Relaxed structures from a DFT study of interstitial H in amorphous Ga-Zn oxide (Ga:Zn = 1:1)

They can include metastable forms and reference structures, such as a clean host or a free molecule. Learned potentials proposed many of the starting structures, and made any amorphous part.

A periodic cell (Ga36HO90Zn36, charge +1), relaxed in r2SCAN:
163
Lattice="12.65 0 0 0 12.65 0 0 0 12.65" pbc="T T T"
O 7.874 7.177 0.065
O 5.382 3.449 0.151
O 7.183 10.022 0.161
Zn 10.649 0.151 0.44
O 10.15 9.216 0.369
O 5.621 0.481 0.569
Ga 6.516 8.338 0.575
O 11.191 6.577 0.684
Ga 3.909 12.331 0.722
Ga 9.269 3.175 0.792
Ga 3.93 4.279 0.934
O 4.266 10.53 0.902
Zn 7.012 11.833 0.915
Zn 9.536 7.472 1.038
O 10.672 1.977 1.075
O 2.585 3.003 1.121
Zn 2.534 9.509 1.142
Ga 6.166 2.157 1.179
Zn 11.68 9.892 1.2
O 0.875 10.609 1.246
O 1.168 5.897 1.278
O 7.907 2.265 1.731
O 9.647 4.588 1.903
Ga 12.07 5.598 1.956
O 11.262 11.797 2.024
O 4.003 5.689 2.079
O 0.591 1.174 2.33
O 3.33 0.301 2.368
O 6.186 8.348 2.397
Ga 0.43 11.984 2.412
Ga 2.351 1.828 2.512
Ga 11.714 2.275 2.506
Ga 2.363 6.45 2.528
O 2.282 8.297 2.623
O 12.432 3.938 2.732
O 5.285 2.437 2.812
Zn 5.514 6.588 2.978
O 9.12 7.273 2.967
O 6.425 11.837 2.978
O 6.753 5.084 3.124
Ga 8.597 5.411 3.146
O 11.553 9.22 3.1
Zn 5.308 10.082 3.141
Zn 5.031 0.519 3.348
Zn 10.441 10.954 3.55
Zn 8.611 2.08 3.603
O 11.835 6.42 3.655
Zn 0.751 9.288 3.709
O 8.716 10.191 3.763
Ga 10.668 7.821 3.914
Zn 7.753 8.542 3.853
O 9.157 0.293 4.047
Ga 6.088 3.594 4.033
O 0.912 11.25 4.026
O 10.707 2.314 4.103
O 2.31 2.544 4.18
Zn 1.066 3.962 4.241
O 2.023 5.681 4.182
O 3.707 10.404 4.163
Ga 7.822 11.709 4.232
Zn 3.163 8.63 4.492
O 4.46 7.147 4.628
Zn 10.97 4.219 4.773
O 9.264 4.936 4.769
O 6.228 9.51 4.905
O 7.382 2.717 4.977
O 4.367 0.794 5.164
Zn 0.476 6.502 5.221
O 7.335 7.114 5.183
Ga 10.596 0.856 5.338
O 4.69 3.923 5.258
O 1.392 8.312 5.286
O 11.088 11.645 5.284
Zn 3.565 5.575 5.394
Ga 3.596 2.435 5.482
Zn 3.417 11.604 5.575
O 12.586 4.477 5.719
Ga 5.792 7.871 5.724
O 10.526 8.377 5.67
Ga 0.306 11.818 5.678
O 12.465 1.044 6.009
O 7.337 12.106 6.024
Zn 8.238 5.789 6.174
Zn 5.679 0.452 6.521
H 5.902 4.662 6.519
Zn 10.777 10.149 6.622
Zn 6.398 10.402 6.56
O 1.929 12.283 6.608
O 9.544 1.339 6.827
Zn 7.579 2.952 6.956
O 2.626 2.529 7.094
O 6.67 4.864 7.091
O 0.125 10.46 7.098
O 4.77 11.381 7.091
Ga 1.215 1.28 7.219
O 3.129 5.598 7.245
O 12.483 6.849 7.173
Ga 10.708 7.37 7.239
Zn 0.925 8.583 7.153
O 5.113 8.071 7.379
Ga 8.586 12.496 7.421
O 9.582 6.001 7.487
O 6.128 1.858 7.647
Zn 0.033 4.893 7.589
O 9.481 10.975 7.718
Zn 3.463 7.263 8.223
O 7.087 9.78 8.169
Ga 2.993 4.059 8.272
Zn 10.178 2.236 8.505
O 10.411 8.7 8.471
Ga 1.085 11.296 8.535
O 2.103 8.558 8.636
O 8.579 3.393 8.721
O 0.568 0.498 8.811
O 11.388 3.816 8.82
Zn 5.948 5.328 8.848
O 1.308 4.22 8.903
Ga 8.762 9.556 8.862
Ga 4.452 11.126 8.878
O 7.885 0.194 9.095
Zn 9.81 4.994 9.076
Ga 6.026 8.474 9.05
O 4.525 4.087 9.246
Ga 6.312 1.118 9.313
O 2.726 11.579 9.289
O 4.99 6.888 9.602
O 10.508 0.918 9.814
O 7.708 8.091 9.847
O 4.897 9.687 9.904
O 5.074 12.578 9.857
O 0.38 10.365 9.985
Zn 11.307 9.486 10.086
Ga 0.046 3.747 10.158
Zn 3.247 0.478 10.333
Ga 12.191 0.728 10.41
O 7.16 5.231 10.394
Ga 1.446 8.624 10.413
O 9.487 10.36 10.443
Ga 7.851 3.51 10.466
Zn 9.158 12.43 10.497
O 6.353 2.442 10.584
O 9.9 6.196 10.622
O 3.209 2.311 10.763
Ga 8.144 6.694 10.94
O 2.394 7.071 10.93
O 12.334 8.028 10.896
Ga 4.684 3.346 10.959
O 0.3 2.246 11.138
Ga 4.161 6.705 11.236
O 12.611 5.084 11.377
Ga 11.485 6.531 11.509
O 9.121 3.273 11.673
Zn 4.27 9.704 11.701
O 2.291 9.629 11.796
O 12.081 12.25 11.84
O 3.638 4.996 11.86
Zn 1.105 11.231 11.869
Zn 1.64 5.725 12.052
O 2.519 0.066 12.213
Zn 1.915 2.051 12.179
Ga 8.914 10.245 12.212
O 4.952 7.921 12.358
O 8.853 12.117 12.498

A periodic cell (Ga36HO90Zn36, charge +1), relaxed in HSE06:
163
Lattice="12.65 0 0 0 12.65 0 0 0 12.65" pbc="T T T"
O 7.874 7.186 0.057
O 5.372 3.438 0.151
O 7.194 10.021 0.167
Zn 10.653 0.156 0.44
O 10.152 9.212 0.37
O 5.625 0.482 0.582
Ga 6.519 8.343 0.575
O 11.185 6.547 0.674
Ga 3.912 12.334 0.721
Ga 9.26 3.175 0.802
Ga 3.926 4.278 0.928
O 4.255 10.539 0.882
Zn 7.017 11.833 0.909
Zn 9.539 7.463 1.034
O 10.669 1.984 1.079
O 2.582 3.004 1.12
Zn 2.531 9.525 1.146
Ga 6.165 2.159 1.181
Zn 11.669 9.897 1.22
O 0.869 10.62 1.25
O 1.173 5.894 1.281
O 7.904 2.254 1.731
O 9.616 4.583 1.913
Ga 12.082 5.609 1.956
O 11.256 11.8 2.028
O 3.999 5.689 2.067
O 0.588 1.176 2.332
O 3.335 0.314 2.359
O 6.19 8.346 2.395
Ga 0.419 11.987 2.416
Ga 2.347 1.829 2.507
Ga 11.713 2.275 2.504
Ga 2.366 6.454 2.525
O 2.278 8.296 2.619
O 12.407 3.947 2.742
O 5.296 2.44 2.815
Zn 5.51 6.587 2.974
O 9.127 7.275 2.967
O 6.427 11.837 2.992
O 6.752 5.087 3.14
O 11.55 9.227 3.11
Ga 8.591 5.419 3.157
Zn 5.323 10.084 3.171
Zn 5.031 0.527 3.344
Zn 8.607 2.068 3.605
O 11.845 6.443 3.64
Zn 10.439 10.962 3.564
Zn 0.749 9.294 3.713
O 8.714 10.195 3.775
Ga 10.667 7.826 3.914
Zn 7.755 8.543 3.855
Ga 6.09 3.595 4.037
O 0.898 11.258 4.026
O 9.155 0.29 4.066
O 10.714 2.298 4.101
O 2.314 2.552 4.168
Zn 1.07 3.972 4.233
O 2.03 5.686 4.176
O 3.71 10.392 4.174
Ga 7.822 11.707 4.241
Zn 3.157 8.618 4.488
O 4.467 7.147 4.632
Zn 10.975 4.211 4.734
O 9.277 4.953 4.77
O 6.234 9.504 4.922
O 7.387 2.729 4.977
O 4.371 0.8 5.165
Zn 0.475 6.505 5.215
O 7.337 7.115 5.183
Ga 10.6 0.855 5.348
O 4.688 3.915 5.255
O 1.388 8.314 5.287
O 11.091 11.65 5.295
Zn 3.571 5.573 5.39
Ga 3.59 2.432 5.474
Zn 3.424 11.605 5.579
O 12.582 4.487 5.702
Ga 5.798 7.866 5.725
O 10.527 8.379 5.668
Ga 0.306 11.822 5.682
O 12.467 1.043 6.017
O 7.338 12.103 6.03
Zn 8.241 5.792 6.173
Zn 5.678 0.448 6.521
H 5.904 4.662 6.519
Zn 10.779 10.155 6.634
Zn 6.4 10.405 6.572
O 1.929 12.287 6.595
O 9.551 1.326 6.835
Zn 7.562 2.951 6.965
O 2.621 2.526 7.083
O 6.668 4.861 7.088
O 0.132 10.467 7.102
O 4.773 11.381 7.095
Ga 1.22 1.27 7.218
O 3.141 5.596 7.243
O 12.471 6.849 7.167
Ga 10.703 7.375 7.232
Zn 0.919 8.579 7.155
O 5.129 8.057 7.382
Ga 8.586 12.493 7.424
O 9.57 6.022 7.497
Zn 0.018 4.889 7.573
O 6.132 1.842 7.656
O 9.473 10.972 7.723
Zn 3.472 7.263 8.226
O 7.094 9.767 8.17
Ga 2.991 4.059 8.259
Zn 10.171 2.236 8.514
O 10.41 8.705 8.461
Ga 1.077 11.294 8.547
O 2.091 8.539 8.641
O 8.576 3.392 8.732
O 0.567 0.494 8.808
O 11.386 3.821 8.816
O 1.304 4.212 8.878
Zn 5.94 5.323 8.852
Ga 8.762 9.549 8.865
Ga 4.447 11.127 8.877
O 7.886 0.192 9.097
Zn 9.804 4.995 9.069
Ga 6.027 8.475 9.053
O 4.513 4.085 9.244
Ga 6.318 1.113 9.321
O 2.725 11.584 9.273
O 4.991 6.89 9.608
O 10.512 0.921 9.821
O 7.706 8.085 9.844
O 5.078 12.575 9.85
O 4.897 9.689 9.895
O 0.378 10.358 9.986
Ga 0.051 3.754 10.14
Zn 11.309 9.469 10.079
Zn 3.26 0.472 10.338
Ga 12.194 0.738 10.406
O 7.164 5.232 10.389
Ga 1.442 8.617 10.416
O 9.484 10.345 10.446
Ga 7.846 3.513 10.472
Zn 9.168 12.411 10.486
O 6.348 2.448 10.575
O 9.896 6.194 10.623
O 3.216 2.308 10.762
Ga 8.142 6.694 10.938
O 2.404 7.08 10.948
O 12.333 8.015 10.894
Ga 4.68 3.346 10.955
O 0.308 2.256 11.116
Ga 4.166 6.707 11.24
O 12.622 5.09 11.354
Ga 11.482 6.519 11.502
O 9.097 3.279 11.69
Zn 4.257 9.694 11.693
O 2.28 9.626 11.795
O 12.091 12.267 11.835
O 3.649 4.998 11.859
Zn 1.107 11.234 11.874
Zn 1.641 5.73 12.05
O 2.53 0.069 12.21
Zn 1.919 2.051 12.169
Ga 8.919 10.239 12.214
O 4.964 7.923 12.352
O 8.864 12.106 12.492

A periodic cell (Ga36HO90Zn36, charge +1), relaxed in r2SCAN:
163
Lattice="12.65 0 0 0 12.65 0 0 0 12.65" pbc="T T T"
O 5.392 3.47 0.134
O 7.872 7.161 0.084
O 7.152 10.032 0.154
O 10.124 9.208 0.349
Zn 10.658 0.157 0.385
O 5.6 0.499 0.483
Ga 6.525 8.329 0.57
O 11.172 6.579 0.703
Ga 3.927 12.333 0.74
Ga 9.248 3.154 0.801
Ga 3.93 4.25 0.948
Zn 7.088 11.925 0.89
O 10.676 1.976 1.04
O 4.253 10.514 1.036
Ga 6.162 2.152 1.144
O 2.585 2.97 1.139
Zn 9.519 7.481 1.076
Zn 2.493 9.429 1.116
Zn 11.654 9.865 1.199
O 0.869 10.575 1.214
O 1.133 5.906 1.299
O 7.895 2.226 1.744
O 9.637 4.58 1.891
Ga 12.028 5.599 1.996
O 11.272 11.803 1.975
O 3.985 5.649 2.112
O 0.585 1.143 2.321
O 3.352 0.271 2.407
O 6.134 8.322 2.38
Ga 0.427 11.946 2.387
Ga 2.345 1.792 2.53
Ga 11.694 2.244 2.496
Ga 2.346 6.418 2.538
O 2.397 8.278 2.678
O 5.265 2.476 2.764
O 12.381 3.924 2.773
O 6.477 11.958 2.831
Zn 5.298 10.188 2.885
Zn 5.484 6.589 2.971
O 9.079 7.256 2.997
Ga 8.607 5.391 3.147
O 11.592 9.227 3.084
O 6.752 5.135 3.222
Zn 5.094 0.577 3.344
Zn 10.344 11.07 3.475
Zn 8.499 1.895 3.658
O 11.819 6.481 3.662
Zn 0.74 9.181 3.74
O 8.782 10.068 3.67
H 2.793 10.731 3.822
Ga 10.615 7.889 3.906
Zn 7.604 8.554 3.887
Ga 6.045 3.61 4.036
O 1.053 11.203 3.973
O 9.076 0.122 4.101
O 10.65 2.217 4.071
O 2.267 2.468 4.213
O 1.988 5.656 4.193
O 3.63 10.414 4.233
Zn 1.042 3.91 4.267
Ga 7.674 11.443 4.267
Zn 3.319 8.456 4.585
O 6.308 9.993 4.603
Zn 10.924 4.101 4.793
O 9.245 4.887 4.771
O 4.611 7.006 4.765
O 7.304 2.705 5
O 4.431 0.758 5.177
O 4.608 3.851 5.201
Zn 0.442 6.486 5.221
O 11.187 11.608 5.192
Ga 10.597 0.781 5.325
O 1.506 8.301 5.292
Zn 3.513 5.453 5.393
O 7.496 7.404 5.431
Ga 3.58 2.364 5.506
Ga 0.38 11.807 5.628
O 12.539 4.442 5.717
O 10.624 8.397 5.688
Zn 3.537 11.672 5.77
O 12.501 1.025 5.946
O 7.362 12.004 6.081
Zn 8.417 5.88 6.183
Ga 5.903 6.975 6.159
Zn 5.848 0.438 6.481
Zn 6.273 10.054 6.48
Zn 10.811 10.18 6.558
O 1.951 12.307 6.606
O 9.633 1.235 6.837
Zn 7.22 3.288 6.93
O 6.577 5.356 6.992
O 2.606 2.527 7.107
Zn 0.989 8.592 7.146
O 0.176 10.459 7.072
O 4.855 11.32 7.125
Ga 1.182 1.29 7.215
O 12.582 6.855 7.165
O 3.147 5.63 7.256
Ga 10.815 7.402 7.26
O 5.141 8.141 7.347
O 9.826 5.92 7.43
Ga 8.604 12.435 7.394
O 6.011 1.931 7.613
Zn 12.611 4.866 7.584
O 9.567 10.952 7.74
O 7.116 9.759 8.134
Zn 3.472 7.295 8.239
Ga 2.981 4.081 8.272
Zn 10.059 2.248 8.465
O 10.428 8.644 8.539
Ga 1.093 11.293 8.541
O 8.477 3.483 8.663
O 2.133 8.595 8.658
O 0.529 0.483 8.79
O 11.355 3.782 8.837
Zn 5.942 5.368 8.821
Ga 8.79 9.54 8.836
O 1.282 4.221 8.884
Ga 4.487 11.15 8.906
O 7.879 0.23 9.045
Zn 9.808 5.001 9.085
Ga 6.048 8.505 9.085
Ga 6.31 1.163 9.257
O 4.511 4.14 9.259
O 2.742 11.604 9.275
O 4.972 6.936 9.608
O 5.088 12.622 9.845
O 10.456 1.002 9.854
O 7.718 8.103 9.879
O 4.951 9.733 9.952
O 0.4 10.353 9.992
Zn 11.307 9.496 10.119
Ga 0.031 3.747 10.155
Zn 3.266 0.496 10.338
Ga 12.155 0.754 10.379
O 7.106 5.261 10.418
Ga 1.448 8.629 10.425
O 9.475 10.375 10.432
Ga 7.82 3.55 10.455
Zn 9.136 12.432 10.456
O 6.34 2.46 10.555
O 9.89 6.185 10.636
O 3.205 2.326 10.771
O 12.338 8.041 10.943
Ga 4.683 3.36 10.951
Ga 8.137 6.692 10.958
O 2.38 7.077 10.956
O 0.309 2.242 11.127
Ga 4.149 6.7 11.242
O 12.6 5.088 11.374
Ga 11.472 6.536 11.529
O 9.062 3.285 11.684
Zn 4.299 9.693 11.74
O 2.331 9.641 11.803
O 12.081 12.249 11.793
O 3.611 5.003 11.89
Zn 1.109 11.243 11.86
Zn 1.624 5.716 12.068
O 2.54 0.048 12.225
Zn 1.911 2.042 12.181
Ga 8.883 10.238 12.193
O 4.945 7.913 12.372
O 8.849 12.118 12.478

A periodic cell (Ga36HO90Zn36, charge +1), relaxed in HSE06:
163
Lattice="12.65 0 0 0 12.65 0 0 0 12.65" pbc="T T T"
O 5.382 3.461 0.132
O 7.874 7.17 0.073
O 7.163 10.03 0.159
O 10.128 9.207 0.35
Zn 10.663 0.161 0.389
O 5.603 0.5 0.493
Ga 6.531 8.332 0.569
O 11.168 6.552 0.693
Ga 3.932 12.335 0.745
Ga 9.239 3.151 0.807
Ga 3.926 4.248 0.94
Zn 7.093 11.925 0.887
O 10.672 1.98 1.048
O 4.251 10.52 1.036
Ga 6.161 2.154 1.143
O 2.584 2.97 1.136
Zn 9.524 7.473 1.069
Zn 2.494 9.447 1.125
Zn 11.644 9.871 1.221
O 0.867 10.585 1.222
O 1.138 5.903 1.302
O 7.891 2.213 1.741
O 9.603 4.578 1.891
Ga 12.042 5.61 1.995
O 11.271 11.803 1.984
O 3.982 5.649 2.1
O 0.581 1.143 2.324
O 3.354 0.284 2.4
O 6.137 8.319 2.374
Ga 0.421 11.948 2.395
Ga 2.339 1.795 2.524
Ga 11.693 2.246 2.496
Ga 2.349 6.418 2.538
O 2.393 8.273 2.677
O 5.276 2.48 2.763
O 12.362 3.931 2.773
O 6.477 11.962 2.836
Zn 5.307 10.19 2.888
Zn 5.479 6.587 2.972
O 9.089 7.258 2.995
O 11.59 9.23 3.096
O 6.749 5.137 3.23
Ga 8.6 5.399 3.151
Zn 5.092 0.586 3.34
Zn 10.342 11.082 3.495
O 11.829 6.497 3.65
Zn 8.497 1.887 3.659
Zn 0.74 9.188 3.744
O 8.778 10.08 3.667
H 2.79 10.727 3.831
Ga 10.617 7.89 3.907
Zn 7.606 8.563 3.886
Ga 6.045 3.612 4.035
O 1.047 11.209 3.978
O 9.078 0.123 4.118
O 10.662 2.207 4.073
O 2.266 2.477 4.2
O 1.994 5.658 4.189
O 3.622 10.408 4.236
Zn 1.039 3.92 4.258
Ga 7.673 11.446 4.268
Zn 3.306 8.448 4.584
O 6.312 10.001 4.606
Zn 10.923 4.099 4.767
O 9.253 4.905 4.767
O 4.609 7.005 4.771
O 7.307 2.719 4.995
O 4.43 0.762 5.177
O 4.603 3.84 5.193
Zn 0.441 6.486 5.218
O 11.191 11.614 5.207
Ga 10.605 0.784 5.336
O 1.498 8.3 5.296
Zn 3.518 5.449 5.392
O 7.482 7.404 5.422
Ga 3.57 2.361 5.495
Ga 0.381 11.81 5.636
O 12.533 4.45 5.705
O 10.62 8.398 5.686
Zn 3.539 11.673 5.769
O 12.505 1.021 5.958
O 7.361 12.01 6.082
Zn 8.412 5.89 6.177
Ga 5.902 6.974 6.161
Zn 5.838 0.434 6.486
Zn 6.284 10.07 6.484
Zn 10.816 10.183 6.572
O 1.952 12.309 6.596
O 9.64 1.226 6.843
Zn 7.2 3.288 6.93
O 6.573 5.356 6.992
O 2.603 2.523 7.098
O 0.185 10.464 7.081
O 4.854 11.319 7.126
Ga 1.19 1.278 7.218
O 12.565 6.854 7.16
Zn 0.98 8.585 7.151
O 3.154 5.624 7.256
Ga 10.806 7.405 7.255
O 9.8 5.946 7.442
O 5.147 8.126 7.357
Ga 8.603 12.435 7.393
O 6.022 1.918 7.622
Zn 12.607 4.864 7.573
O 9.554 10.95 7.739
O 7.121 9.744 8.132
Zn 3.477 7.29 8.248
Ga 2.981 4.077 8.263
Zn 10.054 2.246 8.475
O 10.429 8.655 8.524
Ga 1.089 11.29 8.554
O 8.477 3.479 8.676
O 2.119 8.572 8.665
O 0.535 0.478 8.791
O 11.357 3.788 8.832
Zn 5.934 5.369 8.828
Ga 8.789 9.538 8.838
O 1.283 4.212 8.866
Ga 4.487 11.148 8.902
O 7.884 0.229 9.044
Zn 9.804 4.998 9.077
Ga 6.05 8.504 9.086
Ga 6.32 1.16 9.264
O 4.503 4.135 9.257
O 2.746 11.604 9.26
O 4.972 6.936 9.619
O 5.096 12.617 9.833
O 10.465 0.996 9.856
O 7.716 8.098 9.873
O 4.953 9.735 9.944
O 0.401 10.347 9.998
Ga 0.036 3.752 10.14
Zn 11.309 9.48 10.112
Zn 3.284 0.485 10.345
Ga 12.161 0.761 10.379
O 7.114 5.261 10.413
Ga 1.444 8.623 10.432
O 9.473 10.362 10.435
Zn 9.146 12.418 10.447
O 6.337 2.464 10.549
Ga 7.816 3.551 10.459
O 9.887 6.184 10.633
O 3.214 2.318 10.77
Ga 4.681 3.357 10.946
O 12.337 8.028 10.94
Ga 8.138 6.693 10.953
O 2.39 7.088 10.978
O 0.317 2.251 11.108
Ga 4.153 6.701 11.25
O 12.61 5.093 11.353
Ga 11.47 6.524 11.522
O 9.042 3.283 11.697
Zn 4.289 9.68 11.732
O 2.326 9.639 11.807
O 12.093 12.267 11.794
O 3.619 5.005 11.889
Zn 1.113 11.245 11.868
Zn 1.624 5.72 12.067
O 2.556 0.047 12.223
Zn 1.917 2.04 12.17
Ga 8.889 10.234 12.196
O 4.957 7.915 12.369
O 8.86 12.109 12.473

A periodic cell (Ga36HO90Zn36, charge +1), relaxed in r2SCAN:
163
Lattice="12.65 0 0 0 12.65 0 0 0 12.65" pbc="T T T"
O 5.432 3.428 0.133
O 7.885 7.14 0.088
O 7.206 10.005 0.145
O 10.152 9.191 0.311
Zn 10.7 0.129 0.352
O 5.651 0.468 0.493
Ga 6.546 8.321 0.585
O 11.2 6.551 0.693
Ga 3.965 12.301 0.717
Ga 9.281 3.133 0.804
O 4.318 10.495 0.948
Zn 7.09 11.857 0.898
Ga 3.972 4.196 0.954
Zn 9.548 7.465 1.035
O 10.692 1.93 1.057
Ga 6.206 2.121 1.149
O 2.603 2.932 1.134
Zn 2.582 9.44 1.129
Zn 11.688 9.782 1.218
O 0.908 10.537 1.188
O 1.165 5.848 1.297
O 7.932 2.227 1.763
O 9.663 4.579 1.881
Ga 12.061 5.532 1.941
O 11.307 11.735 1.94
O 4.035 5.602 2.107
O 3.396 0.245 2.378
O 0.608 1.063 2.351
O 6.214 8.327 2.404
Ga 0.475 11.863 2.397
Ga 2.372 1.741 2.522
Ga 11.731 2.176 2.5
Ga 2.403 6.38 2.509
O 2.478 8.214 2.621
O 12.424 3.858 2.711
O 5.296 2.443 2.76
O 6.544 11.901 2.863
Zn 5.508 6.603 2.964
O 9.102 7.284 2.976
O 11.749 8.991 2.987
Zn 5.293 10.133 3.021
Ga 8.59 5.398 3.111
O 6.752 5.12 3.189
Zn 5.134 0.529 3.33
Zn 10.297 11.431 3.454
Zn 0.913 9.077 3.635
Zn 8.52 1.965 3.674
O 11.782 6.252 3.703
Ga 10.71 7.779 3.854
Zn 7.742 8.549 3.944
O 0.976 11.028 3.949
Ga 6.041 3.602 4.031
O 9.054 0.178 4.144
O 10.698 2.247 4.08
O 2.259 2.434 4.197
Zn 1.097 3.918 4.181
O 2.025 5.626 4.169
O 9.082 10.146 4.184
O 3.781 10.284 4.223
Ga 7.67 11.478 4.379
Zn 10.997 4.306 4.605
Zn 3.409 8.489 4.62
O 6.52 9.939 4.634
O 9.237 4.869 4.72
O 4.666 6.957 4.768
O 7.32 2.736 5
O 4.421 0.733 5.136
O 4.597 3.817 5.186
Zn 0.525 6.473 5.211
O 1.57 8.21 5.279
O 11.302 11.882 5.276
Ga 10.614 0.964 5.447
Zn 3.547 5.442 5.392
Ga 3.57 2.324 5.49
O 7.571 7.365 5.46
Zn 3.407 11.625 5.489
O 10.671 8.321 5.622
Ga 0.414 11.46 5.631
O 12.576 4.306 5.705
Zn 10.096 10.146 5.934
H 12.376 2.733 6.086
Ga 5.96 6.932 6.149
O 7.289 12.063 6.129
Zn 8.463 5.813 6.195
O 1.799 12.543 6.206
O 12.289 1.78 6.374
Zn 6.14 9.994 6.483
Zn 5.686 0.363 6.559
O 9.53 1.278 6.883
Zn 7.248 3.219 6.934
O 6.615 5.321 6.995
O 4.701 11.268 7.032
O 2.666 2.489 7.134
O 12.605 6.815 7.129
Zn 1.083 8.498 7.142
O 0.407 10.358 7.111
Ga 10.853 7.429 7.246
Ga 1.212 1.287 7.27
O 3.164 5.612 7.251
O 5.185 8.117 7.326
O 9.926 5.884 7.38
Ga 8.562 12.424 7.417
O 6.027 1.883 7.626
Zn 12.589 4.864 7.575
O 9.543 10.895 7.565
O 7.097 9.779 8.128
Zn 3.515 7.261 8.246
Ga 3.006 4.061 8.263
Zn 10.089 2.267 8.485
O 10.372 8.559 8.574
Ga 1.069 11.19 8.628
O 0.507 0.378 8.748
O 8.489 3.489 8.674
O 2.166 8.537 8.698
O 1.293 4.189 8.85
Zn 5.973 5.34 8.819
Ga 8.792 9.544 8.787
Ga 4.455 11.107 8.836
O 11.363 3.797 8.852
O 7.894 0.186 9.087
Zn 9.809 5.02 9.061
Ga 6.064 8.494 9.083
O 2.734 11.642 9.185
Ga 6.325 1.129 9.27
O 4.531 4.129 9.259
O 5.002 6.912 9.605
O 10.486 0.986 9.84
O 5.096 12.563 9.789
O 7.721 8.098 9.88
O 4.912 9.701 9.902
Ga 0.06 3.722 10.138
Zn 11.303 9.407 10.091
O 0.392 10.282 10.06
Zn 3.303 0.465 10.328
Ga 12.182 0.719 10.358
O 7.109 5.237 10.44
O 9.494 10.384 10.374
Ga 7.84 3.533 10.465
Ga 1.472 8.556 10.457
Zn 9.157 12.456 10.493
O 6.362 2.432 10.556
O 9.884 6.143 10.652
O 3.243 2.296 10.76
Ga 4.711 3.344 10.948
O 12.353 7.954 10.902
Ga 8.134 6.682 10.957
O 2.412 7.015 10.981
O 0.364 2.201 11.075
Ga 4.188 6.665 11.248
O 12.62 5.021 11.402
Ga 11.487 6.47 11.515
O 9.08 3.22 11.688
Zn 4.327 9.676 11.711
O 2.358 9.598 11.792
O 12.123 12.24 11.786
O 3.658 4.958 11.894
Zn 1.135 11.199 11.881
Zn 1.66 5.647 12.069
Ga 8.918 10.219 12.139
O 2.574 0.019 12.2
Zn 1.948 2.006 12.165
O 4.984 7.892 12.362
O 8.886 12.092 12.48
